Relaxed structures: amorphous In60Sn21Ga11Zn8 oxide

A learned potential made each cell by melting and quenching, and DFT then relaxed it at 0 K.

A cell of the glass, with its volume free (Ga4In24O61Sn8Zn3), relaxed in r2SCAN+rVV10:
100
Lattice="10.8866 0 0 0 10.8866 0 0 0 10.8866" pbc="T T T"
In 9.188 1.692 0.164
In 10.249 4.542 0.647
O 6.387 6.979 0.774
O 1.887 9.797 0.764
Sn 8.399 7.752 1.012
O 10.262 8.581 0.972
In 6.678 4.841 1.06
O 4.817 9.854 1.126
O 5.265 1.98 1.216
O 8.375 3.64 1.177
Ga 0.935 7.425 1.426
O 3.112 6.903 1.456
In 6.413 0.192 1.746
O 10.575 2.618 1.864
O 0.558 5.636 1.912
In 4.856 7.993 1.957
O 2.618 3.325 2.094
O 8.451 0.955 2.175
O 4.954 4.578 2.296
O 7.564 9.123 2.333
Zn 2.882 5.21 2.388
O 2.904 0.855 2.765
Sn 1.256 1.968 2.784
O 8.641 6.668 2.763
Sn 4.333 2.413 2.867
In 1.973 9.809 2.9
In 8.833 2.835 3.173
O 0.966 7.976 3.188
O 0.371 0.192 3.386
In 9.244 10.47 3.501
O 5.422 0.713 3.668
O 6.875 3.291 3.667
O 5.562 7.018 3.653
In 10.609 6.298 3.812
O 3.731 9.047 3.751
Sn 7.471 7.757 4.074
O 9.875 4.323 4.206
O 2.552 5.708 4.237
In 5.745 4.931 4.283
O 9.266 8.69 4.592
O 1.475 2.547 4.684
O 4.402 3.165 4.748
O 8.597 1.159 4.8
O 6.549 9.387 4.818
Ga 4.642 10.281 4.93
In 3.602 7.311 5.038
In 6.54 1.839 5.13
Zn 2.643 4.033 5.183
O 7.468 5.982 5.23
O 10.387 6.418 5.928
O 3.049 0.125 5.978
Sn 1.334 1.216 6.141
O 4.938 5.736 6.087
In 9.229 4.504 6.157
O 1.838 7.984 6.189
O 5.615 0.462 6.402
O 4.548 8.742 6.379
O 10.788 10.821 6.371
O 7.645 2.989 6.494
In 9.909 8.874 6.539
O 10.594 2.815 6.84
In 9.138 1.326 6.871
O 2.099 4.617 6.949
In 6.559 9.391 6.885
Ga 6.702 6.256 7.001
Sn 1.075 6.42 7.223
O 7.888 7.725 7.231
O 8.463 10.27 7.382
In 4.091 1.101 7.71
O 2.153 1.96 7.786
In 3.069 8.794 7.809
In 4.082 4.947 7.895
O 8.06 5.129 7.873
O 4.969 2.996 8.063
O 2.812 6.721 8.24
O 10.662 8.14 8.329
In 7.077 3.313 8.524
In 0.901 3.48 8.513
O 10.819 5.387 8.493
O 5.642 6.36 8.546
O 8.344 1.682 8.837
O 6.098 9.801 8.841
In 9.103 6.718 8.878
O 1.99 10.004 9.036
Sn 7.973 10.418 9.361
Zn 5.961 7.936 9.691
O 3.978 0.839 9.787
O 3.084 4.414 9.825
O 4.019 8.412 9.886
O 8.059 8.431 9.995
O 9.95 10.737 10.01
Sn 0.449 9.279 10.131
O 10.619 3.057 10.16
O 6.106 3.987 10.203
In 3.043 6.536 10.295
In 4.391 2.808 10.397
O 1.126 7.333 10.475
Ga 3.498 10.109 10.633
O 7.33 0.595 10.85
O 8.95 6.06 10.851

A cell of the glass, with its volume free (Ga5In23O61Sn8Zn3), relaxed in r2SCAN+rVV10:
100
Lattice="10.8651 0 0 0 10.8651 0 0 0 10.8651" pbc="T T T"
O 8.82 8.206 0.023
O 5.838 8.306 0.242
Sn 8.607 1.223 0.492
In 10.167 4.015 0.53
O 7.738 3.115 0.651
O 6.944 0.235 0.906
In 4.601 4.804 0.88
In 7.505 7.115 1.047
In 10.48 8.976 0.976
O 4.168 10.314 1.074
Ga 2.392 10.804 1.326
O 10.214 2.088 1.389
O 3.564 2.95 1.438
O 1.054 4.682 1.409
Zn 4.346 8.25 1.501
In 1.504 6.678 1.738
O 3.624 6.451 1.825
O 8.714 5.368 1.857
O 1.647 9.251 2.116
O 9.666 10.383 2.387
O 1.587 1.149 2.463
In 7.491 3.752 2.635
O 10.534 7.476 2.567
In 5.727 10.771 2.602
In 1.809 3.272 2.701
O 5.531 4.6 2.765
Sn 10.562 1.102 3.244
O 6.535 1.936 3.239
O 5.025 8.748 3.208
O 7.837 7.629 3.267
O 9.067 2.511 3.63
Sn 9.341 6.216 3.621
In 4.712 2.8 3.742
O 4.198 0.746 3.767
O 2.016 6.998 3.914
Ga 1.476 8.792 3.947
O 0 4.89 4.003
O 7.137 10.201 4.039
In 3.902 5.997 4.124
In 9.044 9.307 4.117
O 3.048 3.961 4.215
O 0.704 2.386 4.538
Ga 6.292 8.311 4.499
O 8.055 4.781 4.585
In 7.696 1.235 4.883
O 9.76 0.287 4.982
O 5.753 6.514 4.978
O 10.822 8.68 5.028
Sn 9.849 3.589 5.21
O 2.167 9.961 5.163
Ga 3.907 10.498 5.2
O 5.593 3.364 5.679
O 9.811 6.429 5.683
In 1.02 6.009 5.755
O 5.124 9.211 5.811
O 7.795 8.549 5.915
Sn 6.514 5.046 6.143
O 3.037 5.959 6.128
In 1.941 2.405 6.251
O 8.543 2.604 6.302
O 3.694 0.926 6.536
O 6.581 0.671 6.626
O 0.366 3.965 6.658
In 0.263 9.974 6.679
Sn 8.725 7.192 7.21
Sn 6.416 9.611 7.307
In 5.041 2.262 7.477
O 7.993 5.339 7.463
O 1.29 0.913 7.563
O 3.181 3.364 7.59
O 5.344 5.577 7.783
O 9.692 10.845 7.911
In 8.145 1.417 7.978
Sn 3.331 5.33 8.058
O 1.262 5.981 8.117
O 10.115 8.173 8.13
O 1.691 9.14 8.078
O 7.126 7.937 8.293
In 3.025 10.671 8.381
O 6.68 2.868 8.518
Zn 0.112 4.437 8.57
O 4.8 9.425 8.599
O 7.275 10.539 8.996
Ga 1.517 7.601 9.06
O 3.376 7.016 9.225
In 0.158 1.097 9.344
O 4.369 1.224 9.323
In 5.438 7.219 9.302
Zn 8.962 9.391 9.295
O 9.171 2.169 9.632
In 7.578 4.314 9.588
O 9.525 5.023 9.735
O 0.896 3.077 9.805
O 3.767 4.402 9.905
In 2.907 2.545 10.263
In 5.587 10.47 10.3
O 1.99 0.469 10.418
O 9.931 10.659 10.629
O 6.362 5.686 10.706
O 1.009 7.707 10.823

A cell of the glass, with its volume free (Ga4In24O63Sn9Zn3), relaxed in r2SCAN+rVV10:
103
Lattice="10.9213 0 0 0 10.9213 0 0 0 10.9213" pbc="T T T"
Ga 2.804 5.275 0.028
O 10.563 0.328 0.122
O 2.524 0.583 0.108
O 5.379 1.492 0.108
O 3.154 3.483 0.099
O 9.199 5.822 0.244
O 5.121 9.49 0.447
O 6.144 4.059 0.599
O 10.799 8.673 0.748
O 2.526 8.986 0.924
O 7.947 9.716 0.973
In 10.57 4.484 1.156
O 6.225 6.912 1.313
In 7.58 5.311 1.526
In 4.657 2.918 1.642
In 7.015 0.761 1.694
O 2.97 6.067 1.687
Sn 9.799 10.228 1.785
O 8.82 3.667 1.945
In 1.415 7.563 1.891
In 1.741 1.42 2.034
In 3.95 9.835 2.242
O 1.013 3.284 2.291
O 3.729 1.108 2.513
O 0.237 5.964 2.628
O 8.813 0.836 2.837
O 0.623 10.805 2.777
In 6.904 8.406 2.87
Zn 4.599 6.11 3.003
O 8.334 6.742 3.022
O 4.697 8.037 3.016
O 6 10.367 2.966
O 6.234 2.301 3.102
O 3.943 4.048 3.266
In 1.973 4.85 3.352
O 9.059 9.181 3.408
O 6.257 5.151 3.596
Ga 9.963 7.468 3.706
O 0.765 8.184 3.744
In 8.457 2.89 3.827
O 3.406 9.97 4.271
In 5.063 0.629 4.467
Ga 5.408 3.679 4.58
O 3.127 6.461 4.554
O 9.274 4.75 4.659
In 1.343 9.932 4.703
Sn 7.615 5.951 4.917
O 6.516 7.731 4.92
In 8.867 10.761 4.882
In 4.394 8.256 5.204
O 9.61 1.902 5.347
O 7.064 0.76 5.424
O 1.407 4.428 5.359
O 4.456 2.287 5.461
O 7.131 3.638 5.491
O 9.492 7.225 5.507
O 1.909 0.904 5.719
O 10.577 10.107 5.835
In 0.699 2.459 6.075
Ga 2.947 5.469 6.086
In 10.525 5.53 6.14
O 4.633 4.733 6.266
O 4.871 10.313 6.42
O 2.237 8.912 6.562
O 8.134 9.625 6.783
In 8.351 2.794 7.012
O 7.546 6.055 6.952
O 4.321 7.302 7.147
O 10.371 3.637 7.226
In 2.875 10.78 7.249
Sn 6.638 10.872 7.225
Zn 8.495 7.727 7.277
In 4.462 2.925 7.424
O 1.909 6.007 7.524
In 10.208 10.105 7.815
O 2.15 3.24 7.913
In 5.75 5.986 7.91
O 6.448 1.91 7.95
O 10.192 6.191 8.148
O 9.191 0.979 8.159
Sn 2.646 7.768 8.192
O 3.824 1.224 8.598
O 1.055 0.148 8.7
In 0.588 4.628 8.714
O 5.353 4.171 8.883
O 9.162 8.706 9.016
O 8.416 3.417 9.128
O 3.345 9.509 9.144
O 6.317 10.324 9.116
O 0.996 8.296 9.252
O 6.455 7.458 9.367
In 2.128 2.132 9.666
Sn 9.56 1.809 9.917
Sn 6.61 2.925 9.911
O 3.631 6.612 9.864
In 10.207 7.18 10.021
Zn 7.595 9.18 10.047
Sn 4.598 10.875 9.998
O 0.201 3.014 10.231
Sn 1.312 9.91 10.45
O 1.002 5.586 10.586
Sn 5.117 7.577 10.788
O 7.891 1.591 10.918

A cell of the glass, with its volume free (Ga4In24O62Sn8Zn4), relaxed in r2SCAN+rVV10:
102
Lattice="10.8971 0 0 0 10.8971 0 0 0 10.8971" pbc="T T T"
Sn 4.942 3.004 0.027
Ga 1.799 3.403 0.091
In 4.945 8.372 0.151
O 6.82 9.299 0.281
In 2.882 0.521 0.436
Sn 1.712 6.443 0.424
In 9.579 2.002 0.464
In 0.044 9.491 0.565
O 6.147 6.649 0.69
In 6.511 0.413 0.755
O 6.645 3.432 1.06
O 8.837 5.87 1.093
O 4.664 1.401 1.335
O 0.97 4.733 1.258
O 3.401 7.225 1.259
In 7.953 7.753 1.347
O 3.933 4.242 1.384
O 0.563 7.6 1.501
O 1.944 2.114 1.588
O 10.34 0.427 1.721
O 1.91 10.038 1.808
O 9.039 3.075 2.187
In 4.939 5.867 2.234
O 9.497 8.939 2.184
O 4.783 9.491 2.331
In 10.141 4.802 2.399
O 7.37 0.322 2.628
In 3.555 2.878 2.97
Sn 7.154 3.379 3.014
In 1.16 0.658 3.109
In 3.028 8.582 3.059
Ga 10.743 7.785 3.236
O 7.154 8.306 3.245
O 6.724 5.329 3.332
Sn 9.186 10.521 3.447
O 5.406 2.881 3.802
O 9.839 6.277 3.818
Sn 6.122 9.958 3.836
O 4.481 7.018 3.957
O 1.532 7.403 4.115
O 2.434 1.76 4.316
O 10.407 0.928 4.385
O 2.919 4.443 4.445
O 10.392 9.1 4.544
O 10.58 3.849 4.588
O 2.213 9.895 4.645
O 7.784 2.571 4.715
In 6.629 6.968 4.734
O 4.982 0.337 4.806
O 7.906 10.518 4.983
In 1.6 3.324 5.565
In 3.569 6.016 5.608
In 6.012 1.953 5.696
In 9.502 2.252 5.708
Sn 9.918 5.491 5.72
Sn 1.038 8.601 5.783
O 6.168 8.86 5.766
In 3.109 0.367 5.913
O 8.144 6.439 6.032
O 5.406 6.531 6.648
Ga 7.553 9.872 6.725
O 10.677 7.135 6.807
O 2.45 7.434 6.771
O 1.603 1.685 6.859
O 5.823 3.651 6.859
O 8.874 4.108 6.88
O 0.553 4.543 6.947
O 4.306 1.545 7.178
O 7.042 0.774 7.277
In 7.011 5.17 7.335
O 3.934 9.727 7.319
Ga 5.185 8.254 7.405
O 1.09 9.804 7.396
O 3.233 4.927 7.477
O 9.713 1.726 7.749
Zn 4.133 3.299 7.814
O 8.969 9.211 7.774
In 1.484 6.04 8.127
In 0.522 0.732 8.328
O 6.432 9.331 8.363
In 5.196 0.181 8.473
In 10.126 3.794 8.6
Sn 9.453 7.39 8.562
Zn 7.834 1.733 8.82
In 2.561 9.099 8.801
O 7.757 6.315 8.92
Zn 4.188 5.706 9.125
O 4.32 7.601 9.096
O 10.52 5.784 9.208
O 5.537 4.446 9.614
Zn 8.043 9.671 9.595
O 1.427 7.648 9.705
O 5.984 1.536 9.868
O 8.497 3.337 9.857
O 3.19 2.438 10.037
O 2.394 5.079 10.008
O 1.226 10.625 10.029
O 0.313 2.621 10.071
O 4.019 10.116 10.143
O 9.429 8.424 10.331
O 8.419 0.552 10.397
In 7.447 5.04 10.665

A cell of the glass, with its volume free (Ga5In23O61Sn8Zn3), relaxed in r2SCAN+rVV10:
100
Lattice="10.8729 0 0 0 10.8729 0 0 0 10.8729" pbc="T T T"
In 6.634 5.15 0.077
Sn 8.815 2.729 0.178
O 3.193 7.443 0.164
O 5.66 9.453 0.189
Ga 5.074 7.711 0.336
Sn 10.083 6.034 0.378
In 0.148 10.641 0.595
O 10.309 4.073 0.726
In 7.553 9.931 1.009
In 2.906 1.319 1.102
O 2.327 3.782 1.122
O 10.008 1.521 1.311
Zn 6.068 1.699 1.332
O 7.177 3.362 1.27
O 8.253 5.735 1.276
O 5.503 6.379 1.591
O 0.212 7.196 1.626
O 1.983 10.203 1.647
In 3.988 4.903 1.924
In 2.256 8.106 2.019
O 8.125 8.4 2.215
In 0.33 3.13 2.429
O 4.566 1.241 2.462
O 7.058 0.289 2.656
O 4.309 8.701 2.653
O 10.258 10.208 2.677
Ga 8.142 4.432 2.767
O 1.84 1.764 2.917
O 2.874 6.339 3.035
In 7.007 6.945 3.095
In 9.973 8.124 3.215
O 9.102 2.991 3.294
In 8.946 0.874 3.437
In 5.261 10.32 3.519
O 9.022 6 3.589
O 4.003 3.939 3.651
O 6.592 4.958 3.666
O 1.248 8.557 3.832
In 1.307 10.73 3.767
Zn 4.209 7.493 4.181
O 0.504 4.194 4.269
In 3.727 2.078 4.361
O 3.34 0.016 4.641
O 6.182 8.16 4.592
O 10.718 1.426 4.721
In 2.503 4.99 4.702
O 8.707 10.337 5.158
O 9.991 7.7 5.319
In 9.916 5.543 5.37
O 4.341 5.937 5.44
O 5.569 2.613 5.471
In 6.07 4.616 5.642
O 5.833 10.713 5.624
Ga 0.671 2.896 5.767
O 2.499 3.081 5.789
Sn 1.024 8.142 5.824
O 1.271 6.131 5.965
O 3.106 8.175 5.986
O 0.914 10.137 5.997
In 7.216 9.14 6.167
Sn 10.067 0.368 6.349
O 8.104 5.037 6.538
In 3.833 10.044 6.519
O 8.348 1.75 6.627
Sn 6.304 1.413 6.862
O 10.63 4.218 6.992
Sn 4.385 6.93 7.199
O 0.492 1.685 7.251
O 5.365 8.652 7.417
O 5.745 5.532 7.571
O 8.282 8.096 7.605
O 4.139 0.866 7.726
In 8.786 3.423 7.815
Zn 0.848 5.669 7.84
O 0.578 7.845 7.875
O 9.651 10.429 8.087
O 6.268 2.79 8.33
In 7.531 6.314 8.343
O 6.81 10.828 8.266
In 2.118 1.432 8.458
O 2.945 6.378 8.471
O 3.12 9.529 8.748
O 3.046 3.274 8.783
Sn 9.799 8.621 8.904
Ga 8.35 0.423 9.24
O 9.375 2 9.286
Ga 4.783 2.871 9.386
Sn 2.047 7.984 9.42
In 4.985 10.442 9.355
O 8.181 4.429 9.612
O 9.181 6.917 9.719
O 0.87 5.928 9.861
O 6.128 6.897 9.888
In 2.562 4.732 10.148
O 0.508 8.929 10.235
O 1.53 1.057 10.391
O 9.021 9.884 10.417
O 4.588 1.373 10.532
O 4.707 4.301 10.685
O 7.459 1.051 10.867

A cell of the glass, with its volume free (Ga4In24O63Sn9Zn3), relaxed in r2SCAN+rVV10:
103
Lattice="10.9895 0 0 0 10.9895 0 0 0 10.9895" pbc="T T T"
O 6.187 2.548 0.024
O 0.02 9.688 0.126
In 4.401 1.128 0.158
In 2.615 4.015 0.182
O 9.218 3.731 0.685
O 4.038 5.366 0.832
In 10.25 1.841 0.942
O 9.068 6.94 1.117
O 5.865 10.615 1.14
Ga 10.507 5.37 1.178
In 8.031 10.44 1.184
Zn 10.506 8.352 1.416
O 2.884 8.694 1.401
O 3.462 2.405 1.491
O 0.997 3.996 1.479
O 0.741 6.8 1.513
O 5.603 7.91 1.568
In 7.299 3.137 1.77
O 6.727 5.152 1.758
O 8.293 1.277 2.17
In 3.885 6.87 2.24
In 7.395 7.103 2.432
O 7.851 9.154 2.796
O 3.953 10.975 2.941
O 10.673 1.867 2.98
O 10.274 5.026 3.036
O 0.204 9.039 3.207
In 2.387 9.619 3.209
In 5.837 10.012 3.221
Sn 3.851 1.954 3.392
O 5.643 2.902 3.402
Sn 0.709 3.596 3.479
In 0.619 6.839 3.613
O 8.098 3.459 3.746
O 4.376 5.55 3.869
O 2.59 7.601 3.855
Sn 8.91 1.61 4.08
Ga 5.942 4.654 4.149
O 2.174 2.527 4.225
O 5.275 8.296 4.214
O 7.159 6.155 4.35
O 6.976 0.374 4.466
O 1.517 5.186 4.729
In 9.041 4.966 4.832
O 10.029 6.823 4.884
Ga 10.988 9.841 4.885
O 1.668 10.607 4.866
O 9.679 0.076 5.171
O 4.218 1.357 5.33
O 10.642 3.417 5.298
In 3.305 6.349 5.457
In 6.145 1.985 5.657
Sn 6.364 7.749 5.742
Zn 2.35 1.045 5.91
O 8.249 2.04 5.969
O 5.991 4.021 5.959
O 8.227 8.388 6.022
In 7.87 10.417 6.183
O 0.11 8.853 6.431
Sn 1.067 4.265 6.612
O 5.969 9.582 6.671
O 8.673 5.587 6.836
Sn 9.829 7.31 6.804
O 3.028 4.858 6.93
O 3.265 7.748 6.995
O 5.703 6.506 7.062
O 2.003 2.464 7.206
Zn 1.83 9.014 7.326
In 9.699 1.763 7.389
O 0.47 6.126 7.382
O 5.513 1.683 7.741
In 6.956 4.826 7.692
O 2.643 10.801 7.657
In 3.995 3.237 7.845
In 4.641 10.625 7.77
O 10.661 3.583 7.935
O 8.28 0.082 8.086
O 10.973 0.349 8.226
O 8.231 2.855 8.613
In 4.145 6.678 8.623
O 9.445 8.041 8.662
O 5.189 4.641 8.882
In 1.616 1.326 9.075
O 1.238 8.236 9.147
Ga 0.955 6.401 9.167
In 7.072 1.321 9.407
In 9.739 10.052 9.352
Sn 9.627 3.915 9.646
O 2.508 5.563 9.592
O 3.29 2.55 9.744
O 7.896 5.154 9.656
O 5.504 10.816 9.679
O 3.882 8.614 9.777
O 6.039 7.074 9.934
In 8.287 7.123 10.107
O 0.207 2.505 10.243
O 10.601 5.611 10.21
O 2.523 0.133 10.632
O 7.703 9.104 10.578
O 8.905 0.641 10.67
Sn 2.061 9.205 10.671
In 5.865 5.026 10.834
Sn 5.624 8.935 10.783
